Relaxed surfaces of CaRh6Si3As (P-6m2)

Miller indices refer to the conventional cell with roughly a = 7.1 Å, c = 3.8 Å. A slab's termination, or an adsorbate's site, needn't be the most stable one. Unless it was free, the lattice is the bulk crystal's, which may come from another functional.

A (0001) slab (2 As, 2 Ca, 12 Rh and 6 Si atoms), relaxed in RPBE with the first 11 atoms held:
22
Lattice="7.13 0 0 -3.565 6.1747 0 0 0 20.7517" pbc="T T F"
Si 2.135 1.233 6.334
Si 4.995 1.233 6.334
Rh 0 2.329 6.276
Si 3.565 3.709 6.334
Rh -1.548 5.01 6.276
Rh 1.548 5.01 6.276
Ca 0 0 8.171
Rh 3.565 0.429 8.171
Rh 2.154 2.873 8.171
Rh 4.976 2.873 8.171
As 0 4.116 8.171
Si 2.134 1.232 10.094
Si 4.996 1.232 10.094
Rh 0 2.41 10.103
Si 3.565 3.71 10.094
Rh -1.478 4.97 10.103
Rh 1.478 4.97 10.103
Rh 3.565 0.456 11.849
Rh 2.177 2.859 11.849
Rh 4.952 2.859 11.849
Ca 0 0 12.039
As 0 4.116 11.99

A (0001) slab (2 As, 2 Ca, 12 Rh and 6 Si atoms), relaxed in RPBE with the first 11 atoms held:
22
Lattice="7.13 0 0 -3.565 6.1747 0 0 0 20.7517" pbc="T T F"
Ca 0 0 6.229
As 0 4.116 6.275
Rh 3.565 0.455 6.419
Rh 2.177 2.86 6.419
Rh 4.953 2.86 6.419
Si 2.137 1.234 8.171
Si 4.993 1.234 8.171
Rh 0 2.416 8.171
Si 3.565 3.707 8.171
Rh -1.473 4.967 8.171
Rh 1.473 4.967 8.171
Ca 0 0 10.106
Rh 3.565 0.411 10.052
Rh 2.138 2.882 10.052
Rh 4.992 2.882 10.052
As 0 4.116 10.283
Si 2.201 1.271 11.939
Si 4.929 1.271 11.939
Si 3.565 3.634 11.939
Rh 0 2.291 12.012
Rh -1.581 5.029 12.012
Rh 1.581 5.029 12.012

A (0001) slab with CO added as an adsorbate (2 As, 1 C, 2 Ca, 1 O, 12 Rh and 6 Si atoms), relaxed in RPBE with the first 11 atoms held:
24
Lattice="7.13 0 0 -3.565 6.1747 0 0 0 20.7517" pbc="T T F"
Si 2.135 1.233 6.334
Si 4.995 1.233 6.334
Rh 0 2.329 6.276
Si 3.565 3.709 6.334
Rh -1.548 5.01 6.276
Rh 1.548 5.01 6.276
Ca 0 0 8.171
Rh 3.565 0.429 8.171
Rh 2.154 2.873 8.171
Rh 4.976 2.873 8.171
As 0 4.116 8.171
Si 2.103 1.214 10.062
Si 5.026 1.214 10.062
Rh 0 2.416 10.117
Si 3.565 3.746 10.062
Rh -1.473 4.966 10.117
Rh 1.472 4.966 10.116
Rh 3.565 0.474 11.85
Rh 2.193 2.85 11.85
Rh 4.937 2.85 11.85
As 0.001 4.117 12.03
Ca 7.128 0 12.058
C 3.565 2.059 13.236
O 3.566 2.059 14.441
